Relaxed structures: Fm-3m Mg2Ge(111) on I4/mmm BaO2(001)

5 cells of Mg2Ge(111) on 6 of BaO2(001), with [1-21] along [100]; the film is strained by +1.4% and −2.4% in the plane and +0.4% along its normal. The learned potential PET-MAD placed the film on the substrate, for up to three pairs of terminations. DFT then relaxed up to 6 Å on each side of the interface, with the rest of the substrate held and the rest of the film rigid, and the same atoms of each slab alone.

The interface (36 Ba, 35 Ge, 70 Mg and 72 O atoms), relaxed in r2SCAN+rVV10:
213
Lattice="-7.5807 0 0 -3.7904 -11.3711 0 0 0 57.6" pbc="T T F"
O -7.585 -7.59 6.674
O -3.794 -7.59 6.674
O -7.585 -3.799 6.674
O -3.794 -3.799 6.674
O -3.794 -0.009 6.674
O -0.004 -0.009 6.674
Ba -9.481 -9.49 7.433
Ba -5.691 -9.49 7.433
Ba -5.691 -5.699 7.433
Ba -1.901 -5.699 7.433
Ba -5.691 -1.909 7.433
Ba -1.901 -1.909 7.433
O -7.587 -7.588 8.168
O -3.797 -7.588 8.168
O -7.587 -3.798 8.168
O -3.797 -3.798 8.168
O -3.797 -0.007 8.168
O -0.006 -0.007 8.168
O -9.479 -9.475 10.071
O -5.688 -9.475 10.071
O -5.688 -5.684 10.071
O -1.898 -5.684 10.071
O -5.688 -1.894 10.071
O -1.898 -1.894 10.071
Ba -7.584 -7.587 10.813
Ba -3.794 -7.587 10.813
Ba -7.584 -3.797 10.813
Ba -3.794 -3.797 10.813
Ba -3.794 -0.006 10.813
Ba -0.003 -0.006 10.813
O -9.476 -9.476 11.55
O -5.686 -9.476 11.55
O -5.686 -5.686 11.55
O -1.895 -5.686 11.55
O -5.685 -1.895 11.55
O -1.895 -1.895 11.55
O -7.581 -7.581 13.467
O -3.79 -7.581 13.467
O -7.581 -3.79 13.467
O -3.79 -3.79 13.467
O -3.79 0 13.467
O 0 0 13.467
Ba -9.476 -9.476 14.211
Ba -5.686 -9.476 14.211
Ba -5.686 -5.686 14.211
Ba -1.895 -5.686 14.211
Ba -5.685 -1.895 14.211
Ba -1.895 -1.895 14.211
O -7.581 -7.581 14.957
O -3.79 -7.581 14.957
O -7.581 -3.79 14.957
O -3.79 -3.79 14.957
O -3.79 0 14.957
O 0 0 14.957
O -9.476 -9.476 16.873
O -5.686 -9.476 16.873
O -5.686 -5.686 16.873
O -1.895 -5.686 16.873
O -5.685 -1.895 16.873
O -1.895 -1.895 16.873
Ba -7.581 -7.581 17.618
Ba -3.79 -7.581 17.618
Ba -7.581 -3.79 17.618
Ba -3.79 -3.79 17.618
Ba -3.79 0 17.618
Ba 0 0 17.618
O -9.476 -9.476 18.363
O -5.686 -9.476 18.363
O -5.686 -5.686 18.363
O -1.895 -5.686 18.363
O -5.685 -1.895 18.363
O -1.895 -1.895 18.363
O -7.581 -7.581 20.279
O -3.79 -7.581 20.279
O -7.581 -3.79 20.279
O -3.79 -3.79 20.279
O -3.79 0 20.279
O 0 0 20.279
Ba -5.683 -9.473 20.976
Ba -5.681 -5.683 20.975
Ba -5.683 -1.882 20.997
Ba -1.894 -1.908 20.991
Ba -9.472 -9.467 21.144
Ba -9.472 -5.692 21.147
O -7.534 -7.581 21.76
O -3.829 -7.581 21.757
O -7.549 -3.771 21.757
O -3.816 -3.777 21.758
O -3.759 -0.01 21.752
O -0.028 -0.01 21.756
O -5.71 -9.531 23.733
O -5.706 -5.639 23.695
O -1.924 -2.012 23.679
O -5.69 -1.785 23.701
O -9.47 -9.472 23.908
O -9.455 -5.689 23.908
Ba -11.351 -11.342 24.344
Ba -7.598 -11.316 24.322
Ba -3.732 -7.591 24.343
Ba -7.608 -3.837 24.343
Ba -7.616 -7.567 24.382
Ba -3.784 -3.824 24.364
O -5.629 -9.413 25.211
O -5.615 -5.668 25.164
O -1.853 -1.882 25.156
O -5.676 -1.846 25.19
Mg -1.903 -2.622 27.042
O -7.6 -11.224 27.103
Mg -5.767 -10.029 27.122
Mg -5.733 -5.493 27.147
Mg -5.478 -1.03 27.08
O -7.466 -6.535 27.361
Mg -9.26 -7.385 27.568
Ge -4.219 -7.616 27.967
Ge -8.37 -4.865 28.021
Ge -4.328 -3.153 28.071
Ge -0.441 -0.688 28.055
Ge -8.228 -9.733 28.226
Mg -6.658 -7.668 28.889
Mg -3.136 -0.739 28.949
Mg -10.749 -9.866 29.024
Mg -6.816 -2.949 29.037
Mg -3.228 -5.307 29.053
Mg -4.279 -7.567 30.83
Mg -8.148 -5.224 30.795
Mg -4.318 -3.018 30.837
Mg -0.54 -0.731 30.826
Mg -8.12 -9.889 30.899
Ge -6.883 -7.538 31.652
Ge -10.661 -9.828 31.793
Ge -3.079 -5.287 31.799
Ge -6.86 -2.995 31.787
Ge -3.067 -0.752 31.755
Mg -5.615 -9.829 32.688
Mg -9.405 -7.555 32.688
Mg -5.615 -5.281 32.688
Mg -1.825 -3.006 32.688
Mg -5.615 -0.732 32.688
Mg -10.65 -9.829 34.52
Mg -6.859 -7.554 34.52
Mg -3.069 -5.28 34.52
Mg -6.859 -3.006 34.52
Mg -3.069 -0.732 34.52
Ge -5.605 -9.829 35.443
Ge -9.395 -7.555 35.443
Ge -5.605 -5.28 35.443
Ge -1.815 -3.006 35.443
Ge -5.605 -0.732 35.443
Mg -8.142 -9.829 36.365
Mg -4.352 -7.555 36.365
Mg -8.142 -5.281 36.365
Mg -4.352 -3.006 36.365
Mg -0.561 -0.732 36.365
Mg -5.596 -9.829 38.197
Mg -9.386 -7.554 38.197
Mg -5.596 -5.28 38.197
Mg -1.806 -3.006 38.197
Mg -5.596 -0.732 38.197
Ge -8.132 -9.829 39.121
Ge -4.341 -7.555 39.121
Ge -8.132 -5.28 39.121
Ge -4.341 -3.006 39.121
Ge -0.551 -0.732 39.121
Mg -10.669 -9.829 40.043
Mg -6.878 -7.555 40.043
Mg -3.088 -5.281 40.043
Mg -6.879 -3.006 40.043
Mg -3.088 -0.732 40.043
Mg -8.123 -9.829 41.874
Mg -4.332 -7.554 41.874
Mg -8.123 -5.28 41.874
Mg -4.332 -3.006 41.874
Mg -0.542 -0.732 41.874
Ge -10.659 -9.829 42.798
Ge -6.868 -7.555 42.798
Ge -3.078 -5.28 42.798
Ge -6.868 -3.006 42.798
Ge -3.078 -0.732 42.798
Mg -5.615 -9.829 43.72
Mg -9.405 -7.555 43.72
Mg -5.615 -5.281 43.72
Mg -1.825 -3.006 43.72
Mg -5.615 -0.732 43.72
Mg -10.65 -9.829 45.552
Mg -6.859 -7.554 45.552
Mg -3.069 -5.28 45.552
Mg -6.859 -3.006 45.552
Mg -3.069 -0.732 45.552
Ge -5.606 -9.829 46.457
Ge -9.396 -7.555 46.457
Ge -5.606 -5.281 46.457
Ge -1.815 -3.007 46.457
Ge -5.606 -0.733 46.457
Mg -8.14 -9.83 47.404
Mg -4.35 -7.556 47.404
Mg -8.14 -5.282 47.404
Mg -4.35 -3.008 47.404
Mg -0.559 -0.733 47.404
Mg -5.587 -9.829 49.2
Mg -9.377 -7.555 49.2
Mg -5.587 -5.281 49.2
Mg -1.796 -3.007 49.2
Mg -5.587 -0.732 49.2
Ge -8.113 -9.832 50.204
Ge -4.323 -7.557 50.204
Ge -8.113 -5.283 50.204
Ge -4.323 -3.009 50.204
Ge -0.532 -0.735 50.204
Mg -10.649 -9.829 50.919
Mg -6.858 -7.555 50.919
Mg -3.068 -5.281 50.919
Mg -6.858 -3.007 50.919
Mg -3.068 -0.733 50.919

The strained slab of Fm-3m Mg2Ge(111) alone (35 Ge and 70 Mg atoms), relaxed in r2SCAN+rVV10:
105
Lattice="-7.5807 0 0 -3.7904 -11.3711 0 0 0 38.4" pbc="T T F"
Mg -5.588 -9.818 7.408
Mg -9.378 -7.544 7.409
Mg -5.588 -5.269 7.408
Mg -1.798 -2.995 7.408
Mg -5.588 -0.721 7.408
Ge -8.124 -9.817 8.108
Ge -4.333 -7.543 8.107
Ge -8.124 -5.269 8.108
Ge -4.333 -2.995 8.108
Ge -0.543 -0.721 8.107
Mg -10.65 -9.817 9.107
Mg -6.859 -7.543 9.107
Mg -3.069 -5.268 9.107
Mg -6.859 -2.995 9.107
Mg -3.069 -0.72 9.107
Mg -8.096 -9.816 10.911
Mg -4.305 -7.542 10.911
Mg -8.096 -5.268 10.911
Mg -4.305 -2.994 10.911
Mg -0.515 -0.72 10.911
Ge -10.633 -9.816 11.85
Ge -3.052 -5.268 11.85
Ge -6.842 -7.542 11.85
Ge -6.842 -2.993 11.85
Ge -3.052 -0.719 11.85
Mg -5.589 -9.815 12.769
Mg -9.379 -7.541 12.769
Mg -5.589 -5.267 12.769
Mg -1.799 -2.993 12.769
Mg -5.589 -0.719 12.769
Mg -10.624 -9.815 14.601
Mg -6.833 -7.541 14.601
Mg -3.043 -5.266 14.601
Mg -6.833 -2.992 14.601
Mg -3.043 -0.718 14.601
Ge -5.579 -9.815 15.524
Ge -9.369 -7.541 15.524
Ge -5.579 -5.267 15.524
Ge -1.788 -2.993 15.524
Ge -5.579 -0.718 15.524
Mg -8.116 -9.815 16.447
Mg -4.326 -7.541 16.447
Mg -8.116 -5.267 16.447
Mg -4.326 -2.993 16.447
Mg -0.535 -0.719 16.447
Mg -5.57 -9.815 18.278
Mg -9.36 -7.541 18.278
Mg -5.57 -5.266 18.278
Mg -1.78 -2.992 18.278
Mg -5.57 -0.718 18.278
Ge -8.106 -9.815 19.202
Ge -4.315 -7.541 19.202
Ge -8.106 -5.267 19.202
Ge -4.315 -2.993 19.202
Ge -0.525 -0.718 19.202
Mg -10.643 -9.815 20.124
Mg -6.853 -7.541 20.124
Mg -3.062 -5.267 20.124
Mg -6.853 -2.993 20.124
Mg -3.062 -0.719 20.124
Mg -8.097 -9.815 21.956
Mg -4.306 -7.541 21.956
Mg -8.097 -5.266 21.956
Mg -4.306 -2.992 21.956
Mg -0.516 -0.718 21.956
Ge -10.633 -9.815 22.879
Ge -6.842 -7.541 22.879
Ge -3.052 -5.267 22.879
Ge -6.842 -2.993 22.879
Ge -3.052 -0.718 22.879
Mg -5.589 -9.815 23.802
Mg -9.379 -7.541 23.802
Mg -5.589 -5.267 23.802
Mg -1.799 -2.993 23.802
Mg -5.589 -0.719 23.802
Mg -10.624 -9.815 25.633
Mg -6.833 -7.541 25.633
Mg -3.043 -5.266 25.633
Mg -6.833 -2.992 25.633
Mg -3.043 -0.718 25.633
Ge -5.58 -9.816 26.538
Ge -9.37 -7.542 26.538
Ge -5.58 -5.267 26.538
Ge -1.789 -2.993 26.538
Ge -5.58 -0.719 26.538
Mg -8.114 -9.817 27.485
Mg -4.324 -7.542 27.485
Mg -8.114 -5.268 27.485
Mg -4.324 -2.994 27.485
Mg -0.533 -0.72 27.485
Mg -5.561 -9.816 29.281
Mg -9.351 -7.541 29.281
Mg -5.561 -5.267 29.281
Mg -1.77 -2.993 29.281
Mg -5.561 -0.719 29.281
Ge -8.087 -9.818 30.285
Ge -4.297 -7.544 30.285
Ge -8.087 -5.27 30.285
Ge -4.297 -2.995 30.285
Ge -0.506 -0.721 30.285
Mg -10.623 -9.816 31.001
Mg -6.832 -7.542 31.001
Mg -3.042 -5.267 31.001
Mg -6.832 -2.993 31.001
Mg -3.042 -0.719 31.001
